Relaxed point defects in Cd2BeZnSe4 (Pmn21)

Each is one defect in a periodic cell, named by the atoms that it adds and removes. Nearby atoms may have rearranged, and its site needn't be the most stable one. Unless it was free, the lattice is the bulk crystal's, which may come from another functional.

Cd in place of one Se atom (Be6Cd13Se23Zn6, charge +4), loosely relaxed in r2SCAN:
48
Lattice="0 7.1167 -6.6942 8.0422 0 -6.6942 -8.0422 -7.1167 -6.6942" pbc="T T T"
Se 0.079 -0.988 -17.817
Zn -0.919 0.84 -16.615
Cd 1.995 0.164 -15.96
Se -3.911 1.119 -14.538
Se -0.018 0.956 -14.347
Se -1.916 -2.159 -14.078
Se 1.939 -2.123 -14.098
Se 6.154 4.969 -14.005
Cd -2.055 -4.72 -13.51
Zn -4.055 -1.061 -13.49
Be -0.053 -1.138 -13.43
Cd -2.067 2.498 -13.324
Cd 2.015 2.512 -13.307
Se -0.077 -1.043 -11.215
Se -4.064 -0.782 -10.963
Se 4.138 -0.823 -10.993
Se -2.383 -4.749 -10.873
Se 4.052 6.24 -10.934
Se 2.189 2.255 -10.755
Se -1.944 2.34 -10.739
Se 5.952 2.279 -10.729
Be -4.099 -5.959 -10.105
Cd -6.027 -2.621 -10.127
Zn 0.113 1.149 -10.092
Be 4.085 1.219 -10.105
Cd -2.002 -2.312 -9.989
Cd 2.045 4.811 -9.995
Cd 6.015 4.785 -10.014
Cd 2.017 -1.694 -9.895
Be -3.276 0.936 -9.9
Se 3.997 1.104 -7.875
Se -3.955 1.186 -7.843
Se -0.024 0.901 -7.65
Se 7.978 0.898 -7.613
Cd -6.08 -4.735 -7.376
Se -1.862 -2.162 -7.405
Se 1.922 -2.149 -7.389
Se 1.9 4.927 -7.347
Cd 1.987 2.348 -6.771
Be 0.016 -1.108 -6.703
Zn -3.909 -1.037 -6.697
Zn 4.046 -1.006 -6.677
Be 0.024 5.997 -6.734
Cd -1.819 2.471 -6.61
Se 0.02 -1.14 -4.483
Se 2.017 2.077 -4.1
Zn -0.114 0.997 -3.389
Cd -1.972 -2.239 -3.211

Cd in place of one Se atom (Be6Cd13Se23Zn6, charge -2), loosely relaxed in r2SCAN:
48
Lattice="0 7.1167 -6.6942 8.0422 0 -6.6942 -8.0422 -7.1167 -6.6942" pbc="T T T"
Se -0.038 -1.148 -18.042
Se 2.08 2.227 -17.571
Zn -0.2 1.159 -16.868
Cd 0.087 0.426 -14.542
Se -3.61 1.074 -14.545
Se 3.621 1.27 -14.479
Se 6.104 4.85 -14.17
Se 1.976 -2.434 -14.072
Se -1.819 -2.32 -14.057
Cd -1.955 -4.872 -13.509
Zn -3.913 -1.062 -13.405
Cd -1.424 2.537 -13.434
Be 0.143 -1.476 -13.245
Cd 1.334 2.446 -13.17
Se -0.027 -1.163 -11.064
Se 3.946 -0.877 -10.972
Se 4.035 6.218 -10.968
Se -2.288 -4.792 -10.939
Se -4.091 -0.872 -10.94
Se 5.89 2.229 -10.75
Se -2.204 2.154 -10.736
Se 2.112 2.214 -10.622
Be -3.984 -5.961 -10.075
Be 4.011 1.146 -10.062
Cd 2.016 4.783 -10.075
Cd 1.998 -2.417 -9.989
Cd -6.124 -2.299 -10.025
Cd -2.096 -2.335 -9.988
Zn -0.055 1.098 -10.046
Be -4.149 1.203 -10.039
Cd 6.074 4.82 -10.005
Se 3.997 1.059 -7.833
Se -0.059 1.005 -7.562
Se 1.873 -2.144 -7.37
Se -2.019 -1.999 -7.388
Se 1.993 4.908 -7.431
Cd -5.75 -4.967 -6.797
Be -0.054 -1.065 -6.768
Zn -4.163 -0.937 -6.757
Be 0.005 5.854 -6.841
Zn 4.011 -1.107 -6.735
Cd -2.232 2.288 -6.736
Cd 2.021 2.364 -6.657
Se -0.048 -1.128 -4.498
Se 2.1 2.205 -4.01
Cd -2.116 -2.407 -3.43
Zn -0.033 1.06 -3.41
Se 0.094 0.825 -0.967

Cd in place of one Se atom (Be6Cd13Se23Zn6, charge -4), loosely relaxed in r2SCAN:
48
Lattice="0 7.1167 -6.6942 8.0422 0 -6.6942 -8.0422 -7.1167 -6.6942" pbc="T T T"
Se 0.004 -1.008 -17.954
Cd 2.552 2.221 -17.367
Zn 0.266 1.256 -16.71
Cd 1.887 2.444 -14.676
Se -4.09 1.126 -14.553
Se 1.868 -2.135 -14.188
Se -0.179 0.801 -14.195
Se 6.053 4.886 -14.161
Se -1.915 -2.267 -14.073
Be -0.019 -1.184 -13.359
Zn -4.024 -1.036 -13.441
Cd -1.929 -4.818 -13.341
Cd -2.095 2.327 -13.269
Se -0.015 -1.084 -11.134
Se -3.864 -1.063 -10.976
Se 4.136 -0.674 -10.951
Se 2.305 2.327 -10.936
Se 3.962 6.227 -10.932
Se -2.089 -5.014 -10.732
Se -1.78 2.068 -10.687
Se 6.042 2.375 -10.672
Cd 1.835 4.776 -10.177
Be -4.004 -5.966 -10.076
Cd 2.008 -2.302 -10.093
Cd -6.033 -2.244 -10.093
Zn 0.374 1.133 -10.106
Be 4.094 1.33 -10.115
Cd -1.911 -2.501 -9.966
Be -3.603 0.939 -10.046
Cd 6.067 4.933 -10.024
Cd -3.39 3.979 -9.739
Se -3.876 1.004 -7.788
Se 4.05 1.154 -7.823
Se 0.011 0.933 -7.581
Se 1.887 4.91 -7.454
Se -1.922 -2.255 -7.34
Se 1.818 -2.052 -7.253
Be -0.036 5.965 -6.808
Zn 3.997 -1.056 -6.709
Cd 2.009 2.368 -6.688
Zn -4.06 -1.084 -6.617
Cd -2.001 2.376 -6.607
Cd -6.13 -4.665 -6.47
Be -0.032 -1.082 -6.54
Se -0.294 -1.165 -4.361
Se 2.125 2.247 -4.05
Zn 0.016 1.013 -3.426
Se 0.026 0.881 -0.982

Cd in place of one Se atom (Be6Cd13Se23Zn6, charge +3, atomic moments summing to 0.5 μB), relaxed in r2SCAN:
48
Lattice="0 7.1167 -6.6942 8.0422 0 -6.6942 -8.0422 -7.1167 -6.6942" pbc="T T T"
Se 0.034 -1.041 -17.829
Zn -0.747 0.893 -16.651
Cd 2.026 1.123 -16.697
Se -3.947 1.096 -14.504
Se 0.039 0.894 -14.354
Se -1.906 -2.198 -14.085
Se 1.924 -2.175 -14.024
Se 6.139 4.923 -14.019
Cd -2.053 -4.756 -13.484
Zn -4.038 -1.101 -13.472
Be -0.029 -1.173 -13.433
Cd -1.975 2.393 -13.362
Cd 2.014 2.409 -13.328
Se -0.075 -1.044 -11.2
Se -4.039 -0.807 -10.963
Se 4.1 -0.848 -10.983
Se 4 6.255 -10.939
Se -2.36 -4.791 -10.839
Se 2.187 2.25 -10.749
Se -1.938 2.325 -10.737
Se 5.937 2.252 -10.725
Be -4.128 -5.947 -10.066
Zn 0.125 1.14 -10.053
Be 4.067 1.195 -10.079
Cd -6.017 -2.385 -9.977
Cd -1.983 -2.346 -9.973
Cd 2.022 4.795 -9.984
Cd 5.966 4.78 -10.029
Cd 2.001 -1.834 -9.906
Be -3.275 0.916 -9.893
Se -3.972 1.109 -7.846
Se 3.974 1.088 -7.845
Se 0.003 0.885 -7.619
Se -1.877 -2.209 -7.383
Se 1.91 -2.212 -7.378
Se 1.893 4.899 -7.344
Cd -6.091 -4.747 -7.201
Zn -3.965 -1.1 -6.709
Be 0.004 -1.138 -6.702
Zn 4.032 -1.045 -6.684
Cd 1.988 2.34 -6.679
Be 0.001 5.962 -6.715
Cd -1.896 2.398 -6.634
Se 0.026 -1.108 -4.474
Se 2.04 2.233 -4.018
Zn -0.052 1.055 -3.399
Cd -1.974 -2.24 -3.234
Se -0.063 0.866 -0.918

Cd in place of one Se atom (Be6Cd13Se23Zn6, charge -1, atomic moments summing to 0.5 μB), loosely relaxed in r2SCAN:
48
Lattice="0 7.1167 -6.6942 8.0422 0 -6.6942 -8.0422 -7.1167 -6.6942" pbc="T T T"
Se -0.026 -1.205 -18.053
Se 2.097 2.232 -17.584
Zn -0.044 1.047 -16.992
Cd 0.036 0.47 -14.59
Se -3.626 1.1 -14.518
Se 3.597 1.263 -14.463
Se 6.095 4.865 -14.168
Se 1.941 -2.381 -14.079
Se -1.879 -2.316 -14.077
Cd -1.961 -4.867 -13.464
Zn -3.95 -1.04 -13.385
Be 0.058 -1.542 -13.265
Cd -1.468 2.51 -13.276
Cd 1.325 2.526 -13.198
Se -0.031 -1.145 -11.103
Se 3.952 -0.877 -10.973
Se 4.036 6.225 -10.967
Se -2.159 -4.852 -10.863
Se -4.077 -0.878 -10.923
Se 5.899 2.211 -10.758
Se -2.215 2.17 -10.663
Se 2.109 2.215 -10.653
Be -3.948 -5.962 -10.068
Be 4.015 1.15 -10.059
Cd 2.021 4.784 -10.074
Cd 1.997 -2.397 -10.016
Cd -6.095 -2.33 -10.039
Cd -2.078 -2.349 -9.995
Zn -0.049 1.108 -10.045
Be -4.154 1.183 -10.013
Cd 6.044 4.785 -10.038
Se 3.999 1.082 -7.823
Se -0.087 1.001 -7.57
Se -2.012 -2.057 -7.385
Se 1.867 -2.112 -7.402
Se 1.987 4.911 -7.436
Be 0.003 5.866 -6.862
Cd -5.777 -4.94 -6.807
Be -0.065 -1.064 -6.767
Zn 4.015 -1.089 -6.731
Zn -4.139 -0.942 -6.748
Cd -2.246 2.307 -6.737
Cd 1.996 2.364 -6.666
Se -0.04 -1.125 -4.5
Se 2.135 2.198 -4.014
Cd -2.105 -2.373 -3.415
Zn -0.016 1.063 -3.411
Se 0.092 0.847 -0.961

Cd in place of one Se atom (Be6Cd13Se23Zn6, charge -3, atomic moments summing to 0.5 μB), loosely relaxed in r2SCAN:
48
Lattice="0 7.1167 -6.6942 8.0422 0 -6.6942 -8.0422 -7.1167 -6.6942" pbc="T T T"
Se 0.018 -0.978 -17.923
Cd 2.486 2.37 -17.33
Zn 0.163 1.328 -16.739
Se -4.026 1.085 -14.566
Cd 1.821 2.486 -14.607
Se 1.887 -2.242 -14.152
Se -0.136 0.745 -14.222
Se 6.062 4.887 -14.151
Se -1.89 -2.287 -14.07
Zn -4.012 -1.093 -13.477
Cd -1.943 -4.832 -13.376
Be 0.02 -1.242 -13.355
Cd -2.031 2.33 -13.339
Se 0.053 -1.172 -11.118
Se -3.928 -0.998 -11.003
Se 4.137 -0.662 -11.02
Se 2.266 2.301 -10.935
Se 3.964 6.218 -10.906
Se -2.141 -4.95 -10.753
Se -1.752 2.076 -10.744
Se 6.024 2.367 -10.684
Cd 1.82 4.759 -10.166
Be -4.026 -5.963 -10.088
Cd -6.054 -2.269 -10.068
Be -3.548 0.986 -10.086
Zn 0.365 1.07 -10.096
Be 4.074 1.332 -10.12
Cd -1.957 -2.432 -9.985
Cd 6.081 4.927 -10.026
Cd 2.116 -2.134 -9.86
Se -3.928 1.035 -7.865
Se 4.033 1.132 -7.833
Se -0.019 0.923 -7.583
Se -1.928 -2.236 -7.359
Se 1.884 4.892 -7.448
Se 1.829 -2.045 -7.157
Be -0.022 5.96 -6.782
Zn -4.091 -1.082 -6.688
Zn 4.041 -1.039 -6.661
Cd 1.996 2.353 -6.688
Cd -2.034 2.372 -6.619
Cd -6.031 -4.83 -6.498
Be -0.064 -1.073 -6.524
Se -0.319 -1.176 -4.344
Se 2.107 2.241 -4.048
Zn 0.001 1.007 -3.422
Cd -3.294 -3.084 -3.085
Se 0.028 0.869 -0.973

Zn in place of one Se atom (Be6Cd12Se23Zn7, charge +2), loosely relaxed in r2SCAN:
48
Lattice="0 7.1167 -6.6942 8.0422 0 -6.6942 -8.0422 -7.1167 -6.6942" pbc="T T T"
Se 0.01 -1.132 -17.857
Se 2.135 2.175 -17.462
Zn 0.02 1.059 -16.805
Se -3.996 1.099 -14.524
Se 0.011 0.887 -14.298
Se -1.909 -2.267 -14.074
Se 1.897 -2.261 -14.067
Se 6.122 4.879 -14.085
Be -0.014 -1.238 -14.009
Zn -4.053 -1.081 -13.451
Cd -1.977 -4.854 -13.419
Cd -2.011 2.346 -13.381
Cd 2.037 2.332 -13.381
Zn 0.023 -0.863 -11.397
Se -3.931 -0.906 -10.975
Se 3.921 -0.873 -10.998
Se 4.017 6.244 -10.96
Se -2.065 -4.907 -10.767
Se -2.108 2.241 -10.741
Se 2.097 2.228 -10.746
Se 5.904 2.198 -10.711
Be -4.006 -5.948 -10.072
Cd -5.978 -2.35 -10.076
Be -3.986 1.145 -10.066
Cd 5.989 4.757 -10.075
Cd -2.056 -2.412 -9.977
Be 4.002 1.162 -10.044
Cd 2.011 4.822 -10.023
Cd 2.187 -2.471 -9.922
Zn -0.004 1.406 -9.865
Se -4 1.109 -7.837
Se 3.997 1.086 -7.822
Se 0.007 0.891 -7.541
Se -1.907 -2.218 -7.385
Se 1.879 -2.232 -7.366
Se 1.9 4.875 -7.391
Zn -4.032 -1.052 -6.763
Cd -6.061 -4.846 -6.716
Be -0.02 -1.173 -6.708
Zn 4.028 -1.074 -6.713
Be -0.007 5.926 -6.731
Cd -2.005 2.353 -6.639
Cd 2.029 2.351 -6.638
Se -0.031 -1.108 -4.477
Se 2.132 2.218 -4.013
Zn 0.002 1.077 -3.375
Cd -2.071 -2.27 -3.324
Se 0.011 0.839 -0.932

Zn in place of one Se atom (Be6Cd12Se23Zn7, charge +4), loosely relaxed in r2SCAN:
48
Lattice="0 7.1167 -6.6942 8.0422 0 -6.6942 -8.0422 -7.1167 -6.6942" pbc="T T T"
Se 0.095 -1.12 -17.843
Se 2.141 2.151 -17.39
Zn 0.04 1.015 -16.695
Se -3.963 1.094 -14.46
Se 2.228 -2.293 -14.19
Se -0.011 0.794 -14.172
Se -1.52 -2.456 -14.113
Be 0.328 -1.367 -14.081
Se 6.048 4.916 -14.035
Zn -2.211 -0.308 -13.476
Cd -1.966 -5.019 -13.353
Zn -4.891 -0.867 -13.295
Cd 2.046 2.355 -13.289
Cd -2.021 2.62 -13.194
Se -3.709 -0.782 -11.143
Se 3.909 -0.844 -10.962
Se 4.068 6.181 -10.884
Se -2.051 -5.013 -10.72
Se 2.146 2.232 -10.696
Se 5.931 2.171 -10.681
Se -2.083 2.346 -10.627
Cd -5.879 -2.36 -10.178
Be -3.966 -6.026 -10.088
Cd 6.077 4.707 -10.105
Cd 2.011 4.808 -10.082
Be -3.948 1.21 -10.029
Be 4.035 1.165 -9.993
Cd -2.316 -2.612 -9.91
Cd 2.396 -2.543 -9.806
Zn 0.056 1.629 -9.757
Se -4.032 1.143 -7.817
Se 3.998 1.074 -7.78
Se -0.024 0.932 -7.511
Se -1.851 -2.121 -7.433
Se 1.645 4.726 -7.445
Se 1.883 -2.235 -7.317
Be 0.041 -1.119 -6.715
Zn -3.91 -0.967 -6.684
Be -0.113 5.923 -6.712
Cd -6.145 -4.741 -6.604
Zn 3.985 -1.075 -6.645
Cd 2.038 2.248 -6.552
Cd -2.03 2.386 -6.599
Se -0.005 -1.077 -4.492
Se 2.205 2.193 -3.957
Zn 0.024 1.089 -3.387
Cd -2.042 -2.13 -3.263
Se 0.088 0.826 -0.929

Zn in place of one Se atom (Be6Cd12Se23Zn7, charge -2), loosely relaxed in r2SCAN:
48
Lattice="0 7.1167 -6.6942 8.0422 0 -6.6942 -8.0422 -7.1167 -6.6942" pbc="T T T"
Se -0.019 -1.111 -18.007
Se 2.073 2.211 -17.503
Zn -0.231 1.137 -16.694
Zn 0.107 0.431 -14.513
Se -3.655 1.119 -14.532
Se 3.686 1.242 -14.476
Se 6.124 4.869 -14.166
Se 2.006 -2.413 -14.066
Se -1.787 -2.255 -14.058
Cd -1.366 2.474 -13.587
Cd -1.936 -4.808 -13.488
Zn -3.893 -1.034 -13.409
Be 0.206 -1.354 -13.286
Cd 1.372 2.318 -13.199
Se 0.019 -1.15 -11.079
Se 3.977 -0.878 -10.956
Se 4.045 6.241 -10.96
Se -2.249 -4.79 -10.909
Se -4.06 -0.866 -10.942
Se -2.172 2.163 -10.783
Se 5.902 2.24 -10.74
Se 2.127 2.23 -10.626
Be -3.984 -5.932 -10.071
Zn -0.047 1.101 -10.056
Cd 2.033 4.798 -10.072
Cd 2.026 -2.421 -9.971
Cd -6.098 -2.279 -10.015
Cd -2.054 -2.31 -10
Be -4.107 1.213 -10.046
Be 4.022 1.155 -10.05
Cd 6.083 4.831 -10.003
Se 4.027 1.084 -7.815
Se -0.043 1.004 -7.568
Se -1.964 -2.024 -7.389
Se 2.003 4.937 -7.424
Se 1.898 -2.183 -7.344
Be -0.013 -1.069 -6.761
Be 0.014 5.89 -6.815
Cd -5.777 -4.942 -6.722
Zn 4.017 -1.097 -6.731
Zn -4.109 -0.969 -6.744
Cd -2.198 2.31 -6.724
Cd 2.03 2.388 -6.664
Se -0.026 -1.106 -4.488
Se 2.108 2.229 -4.009
Cd -2.082 -2.417 -3.433
Zn -0.017 1.08 -3.391
Se 0.096 0.859 -0.946

Zn in place of one Se atom (Be6Cd12Se23Zn7, charge -4), loosely relaxed in r2SCAN:
48
Lattice="0 7.1167 -6.6942 8.0422 0 -6.6942 -8.0422 -7.1167 -6.6942" pbc="T T T"
Se 0.056 -1.104 -18.114
Zn 0.541 1.041 -16.598
Cd -1.728 -0.829 -16.017
Se -3.94 0.988 -14.517
Se 3.858 1.249 -14.525
Zn -0.122 0.384 -14.425
Se 6.106 4.838 -14.176
Se 1.751 -2.177 -14.091
Se -2.073 -2.581 -13.908
Cd 1.332 2.302 -13.857
Cd -1.591 2.252 -13.459
Zn -4.039 -1.188 -13.388
Cd -2.095 -5.1 -13.28
Be -0.292 -1.405 -13.243
Se 2.371 -4.761 -10.988
Se -0.074 -1.218 -11.034
Se 3.989 -0.893 -11.004
Se 4.097 6.184 -10.972
Se -4.071 -0.886 -10.919
Se 2.122 2.139 -10.941
Se -2.152 -4.971 -10.69
Se -2.069 2.178 -10.729
Se 5.872 2.348 -10.697
Be 4.042 1.177 -10.19
Cd 2.118 4.646 -10.189
Be -4.056 -6.002 -10.073
Zn 0.058 1.065 -10.114
Be -3.974 1.205 -10.065
Cd -2.141 -2.451 -9.973
Cd 2.021 -2.355 -9.992
Cd -6.16 -2.32 -10.043
Se 3.917 1.007 -7.923
Se -0.064 0.925 -7.617
Se 1.911 4.798 -7.535
Se 1.855 -2.185 -7.362
Se -2.049 -2.155 -7.34
Cd -5.969 -4.753 -6.962
Be 0.016 5.862 -6.889
Be -0.096 -1.133 -6.768
Zn -4.17 -0.97 -6.795
Zn 4.025 -1.111 -6.726
Cd 1.991 2.29 -6.657
Cd -2.125 2.301 -6.605
Se 0.014 -1.137 -4.503
Se 2.068 2.2 -4.017
Cd -2.059 -2.38 -3.431
Zn -0.166 1.085 -3.44
Se -0.028 0.809 -1.01

Zn in place of one Se atom (Be6Cd12Se23Zn7, charge +3, atomic moments summing to 0.5 μB), relaxed in r2SCAN:
48
Lattice="0 7.1167 -6.6942 8.0422 0 -6.6942 -8.0422 -7.1167 -6.6942" pbc="T T T"
Se 0.033 -1.118 -17.872
Se 2.147 2.158 -17.475
Zn 0.031 1.059 -16.794
Se -4.007 1.135 -14.536
Se 0.001 0.934 -14.301
Se 1.887 -2.224 -14.056
Se 6.126 4.867 -14.108
Se -1.926 -2.195 -14.045
Be -0.002 -1.174 -13.906
Zn -4.163 -1.058 -13.543
Cd -2.022 2.45 -13.468
Cd -1.971 -4.821 -13.438
Cd 2.042 2.343 -13.358
Zn -1.557 -0.357 -11.826
Se -3.956 -0.907 -11.008
Se 3.928 -0.875 -10.981
Se 4.038 6.235 -10.958
Se -2.063 -4.944 -10.789
Se -2.064 2.137 -10.797
Se 2.151 2.226 -10.744
Se 5.936 2.198 -10.693
Be -3.994 -5.963 -10.089
Cd 2.039 4.803 -10.056
Cd 6.013 4.759 -10.105
Cd -6.091 -2.435 -10.024
Be -4.012 1.143 -10.044
Be 4.038 1.16 -10.026
Cd 2.351 -2.555 -9.857
Cd -2.198 -2.548 -9.883
Zn 0.087 1.47 -9.837
Se -4 1.122 -7.833
Se 4.018 1.087 -7.814
Se 0.007 0.906 -7.548
Se 1.9 -2.227 -7.353
Se -1.919 -2.141 -7.368
Se 1.863 4.863 -7.423
Be -0.017 5.938 -6.753
Cd -6.087 -4.809 -6.726
Be 0.017 -1.15 -6.728
Zn 4.046 -1.075 -6.713
Zn -4.067 -1.021 -6.73
Cd 2.042 2.342 -6.653
Cd -1.999 2.351 -6.619
Se 0.001 -1.118 -4.5
Se 2.152 2.192 -4.041
Zn 0.028 1.061 -3.389
Cd -2.035 -2.222 -3.337
Se 0.006 0.852 -0.945

Zn in place of one Se atom (Be6Cd12Se23Zn7, charge -1, atomic moments summing to 0.5 μB), relaxed in r2SCAN:
48
Lattice="0 7.1167 -6.6942 8.0422 0 -6.6942 -8.0422 -7.1167 -6.6942" pbc="T T T"
Se -0.002 -1.193 -18.023
Se 2.095 2.226 -17.535
Zn -0.023 1.001 -16.855
Zn 0.047 0.486 -14.57
Se -3.645 1.13 -14.502
Se 3.65 1.246 -14.462
Se 6.115 4.884 -14.156
Se -1.855 -2.274 -14.083
Se 1.95 -2.34 -14.083
Cd -1.937 -4.826 -13.427
Zn -3.936 -1.029 -13.393
Be 0.077 -1.432 -13.309
Cd -1.432 2.438 -13.323
Cd 1.36 2.44 -13.259
Se -0.003 -1.107 -11.119
Se 3.977 -0.869 -10.968
Se 4.048 6.243 -10.953
Se -4.049 -0.87 -10.929
Se -2.108 -4.858 -10.82
Se 5.918 2.22 -10.751
Se -2.189 2.19 -10.683
Se 2.129 2.231 -10.677
Be -3.931 -5.94 -10.057
Be 4.027 1.164 -10.055
Cd 2.036 4.792 -10.071
Cd 2.012 -2.379 -10.011
Cd -6.063 -2.32 -10.037
Cd -2.041 -2.334 -9.997
Zn -0.027 1.136 -10.042
Be -4.121 1.191 -10.017
Cd 6.054 4.791 -10.039
Se 4.026 1.106 -7.812
Se -0.066 0.998 -7.568
Se -1.966 -2.093 -7.378
Se 1.887 -2.133 -7.385
Se 1.994 4.926 -7.429
Cd -5.791 -4.901 -6.764
Be -0.037 -1.071 -6.756
Be 0.019 5.896 -6.837
Zn 4.027 -1.072 -6.718
Zn -4.091 -0.97 -6.749
Cd -2.212 2.327 -6.728
Cd 2.008 2.377 -6.665
Se -0.019 -1.099 -4.487
Se 2.159 2.216 -4.013
Cd -2.077 -2.361 -3.405
Zn 0.012 1.088 -3.388
Se 0.102 0.875 -0.941

Zn in place of one Se atom (Be6Cd12Se23Zn7, charge -3, atomic moments summing to 0.5 μB), relaxed in r2SCAN:
48
Lattice="0 7.1167 -6.6942 8.0422 0 -6.6942 -8.0422 -7.1167 -6.6942" pbc="T T T"
Se 0.087 -1.055 -18.119
Zn 0.572 1.084 -16.672
Cd -1.707 -0.994 -16.089
Zn -0.18 0.43 -14.544
Se -3.933 1.017 -14.497
Se 3.844 1.217 -14.515
Se 6.1 4.84 -14.162
Se 1.74 -2.185 -14.108
Se -2.128 -2.585 -13.907
Cd 1.351 2.275 -13.785
Zn -4.078 -1.165 -13.378
Cd -2.087 -5.107 -13.261
Be -0.363 -1.386 -13.304
Cd -1.592 2.208 -13.337
Se -0.087 -1.193 -11.084
Se 2.407 -4.731 -10.99
Se 4.004 -0.875 -11.017
Se 4.09 6.196 -10.959
Se -4.065 -0.881 -10.914
Se 2.122 2.14 -10.92
Se -2.128 -4.978 -10.669
Se -2.061 2.191 -10.672
Se 5.883 2.367 -10.698
Be 4.061 1.188 -10.177
Cd 2.109 4.653 -10.174
Be -4.049 -5.986 -10.064
Cd -6.146 -2.319 -10.053
Zn 0.059 1.06 -10.086
Be -3.968 1.196 -10.053
Cd -2.127 -2.446 -9.987
Cd 2.02 -2.307 -10.015
Se 3.92 0.999 -7.899
Se -0.072 0.906 -7.602
Se 1.893 4.81 -7.53
Se -2.026 -2.221 -7.35
Se 1.844 -2.21 -7.385
Cd -5.989 -4.768 -6.93
Be 0.001 5.878 -6.894
Be -0.093 -1.155 -6.763
Zn -4.142 -1.017 -6.804
Zn 4.012 -1.135 -6.724
Cd 1.979 2.297 -6.671
Cd -2.132 2.295 -6.604
Se 0.024 -1.133 -4.504
Se 2.079 2.208 -4.027
Zn -0.154 1.097 -3.462
Cd -2.052 -2.35 -3.416
Se -0.013 0.834 -1.018

Be in place of one Se atom (Be7Cd12Se23Zn6, charge +2), relaxed in r2SCAN:
48
Lattice="0 7.1167 -6.6942 8.0422 0 -6.6942 -8.0422 -7.1167 -6.6942" pbc="T T T"
Se 0.039 -1.216 -17.839
Se 2.036 2.143 -17.48
Zn -0.165 1.086 -17.254
Se -4.046 1.011 -14.569
Se -1.923 -2.367 -14.094
Se 1.899 -2.286 -14.067
Se 6.132 4.806 -14.092
Be -0.041 -1.356 -13.918
Se -0.161 0.795 -13.78
Zn -4.014 -1.135 -13.43
Cd -2.025 -4.922 -13.276
Cd 2.026 2.276 -13.281
Be -0.885 0.686 -11.752
Se -3.901 -0.958 -10.98
Se 3.932 -0.944 -11.015
Se 4.052 6.211 -10.961
Se -2.205 2.223 -10.915
Se 5.925 2.122 -10.747
Se -2.101 -4.685 -10.649
Se 2.117 2.134 -10.649
Be -4.083 1.102 -10.175
Be -3.941 -5.947 -10.115
Cd -1.4 -1.424 -10.138
Cd 5.988 4.676 -10.077
Cd -5.893 -2.416 -10.048
Be 4.043 1.095 -10.038
Cd 2.073 4.743 -9.98
Cd 2.228 -2.53 -9.89
Zn 0.326 0.68 -9.774
Se -4.083 1.111 -7.904
Se 4.026 0.995 -7.807
Se -1.869 -2.075 -7.555
Se 0.062 0.876 -7.43
Se 1.926 4.846 -7.364
Se 1.864 -2.306 -7.34
Cd -2.268 -4.514 -6.935
Cd -6.093 -4.884 -6.766
Zn -4.023 -1.054 -6.805
Zn 4.03 -1.164 -6.702
Cd -2.048 2.278 -6.684
Be 0.002 5.865 -6.724
Be -0.013 -1.187 -6.64
Cd 2.104 2.333 -6.622
Se 0.027 -1.186 -4.432
Se 2.146 2.168 -4.012
Zn 0.025 1.027 -3.378
Cd -2.033 -2.283 -3.319
Se -0.048 0.791 -0.915

Be in place of one Se atom (Be7Cd12Se23Zn6, charge +4), relaxed in r2SCAN:
48
Lattice="0 7.1167 -6.6942 8.0422 0 -6.6942 -8.0422 -7.1167 -6.6942" pbc="T T T"
Se 0.001 -1.068 -17.915
Zn -0.641 0.873 -16.785
Be 2.059 -0.023 -14.679
Se -3.805 1.073 -14.595
Se 0.119 0.922 -14.447
Se -1.913 -2.172 -14.164
Se 1.952 -2.106 -14.092
Se 6.106 4.953 -14.094
Cd -2.055 -4.706 -13.518
Zn -4.041 -1.099 -13.501
Be -0.107 -1.142 -13.451
Cd -2.054 2.478 -13.309
Cd 1.991 2.647 -13.284
Se -0.104 -1.013 -11.25
Se -4.075 -0.836 -11.043
Se 4.12 -0.813 -11.004
Se 3.988 6.268 -10.996
Se -2.282 -4.785 -10.888
Se 2.153 2.272 -10.76
Se 5.912 2.271 -10.767
Se -2.036 2.306 -10.729
Be -4.051 -5.933 -10.169
Cd -6.041 -2.353 -10.162
Cd -2.067 -2.307 -10.096
Zn 0.069 1.164 -10.108
Be 4.057 1.235 -10.117
Cd 5.967 4.811 -10.106
Cd 1.983 -1.731 -9.979
Be -3.477 0.907 -10.009
Cd 2.016 4.838 -10.018
Se -4.139 1.095 -7.927
Se 3.969 1.151 -7.887
Cd -6.04 -4.846 -7.661
Se -0.065 0.934 -7.666
Se 7.932 0.887 -7.671
Se -1.807 -2.21 -7.493
Se 1.921 -2.077 -7.457
Se 1.881 4.936 -7.391
Be -0.016 5.972 -6.773
Zn -3.76 -1.085 -6.673
Be 0.011 -1.084 -6.746
Zn 4.051 -0.968 -6.723
Cd 1.956 2.376 -6.744
Cd -1.871 2.476 -6.637
Se 0.006 -1.113 -4.536
Se 2.046 2.223 -4.045
Zn -0.099 1.034 -3.455
Cd -1.975 -2.246 -3.283

Be in place of one Se atom (Be7Cd12Se23Zn6, charge -2), loosely relaxed in r2SCAN:
48
Lattice="0 7.1167 -6.6942 8.0422 0 -6.6942 -8.0422 -7.1167 -6.6942" pbc="T T T"
Se 0.073 -1.137 -18.06
Se 2.071 2.187 -17.375
Zn -0.038 0.914 -16.475
Be -0.557 0.277 -14.466
Se 3.815 1.155 -14.46
Se -1.672 -1.847 -14.153
Se 6.103 4.952 -14.151
Se 2.083 -2.393 -14.049
Zn -3.975 -0.926 -13.46
Cd -1.458 2.322 -13.542
Cd -1.95 -4.59 -13.412
Cd 1.258 1.227 -13.328
Be 0.435 -1.204 -13.208
Se 0.057 -1.182 -11.014
Se -4.001 -0.864 -10.976
Se 4.038 6.294 -10.992
Se 3.993 -0.864 -10.933
Se -2.126 -4.845 -10.839
Se 2.082 2.183 -10.831
Se -2.164 2.214 -10.724
Se 5.895 2.305 -10.744
Cd 2.039 4.742 -10.224
Be -4.012 -5.883 -10.102
Be 3.983 1.209 -10.085
Cd 6.102 4.904 -10.116
Cd -2.051 -2.361 -9.98
Cd -6.033 -2.268 -10.01
Zn -0.04 1.108 -10.034
Be -4.052 1.192 -10.018
Cd 2.075 -2.41 -9.855
Se -3.887 -5.879 -7.858
Se 4.053 1.225 -7.834
Se -0.045 0.998 -7.564
Se 1.986 4.975 -7.547
Se -1.853 -2.145 -7.359
Se 1.911 -2.268 -7.265
Be 0.009 5.952 -6.866
Be 0.066 -1.089 -6.754
Zn 3.944 -1.008 -6.779
Zn -3.944 -1.038 -6.722
Cd -2.162 2.397 -6.721
Cd 1.989 2.448 -6.716
Cd -5.955 -4.919 -6.598
Se -0.023 -1.045 -4.481
Se 2.113 2.28 -4.073
Cd -2.049 -2.364 -3.406
Zn -0.007 1.148 -3.415
Se -0.013 0.953 -0.964
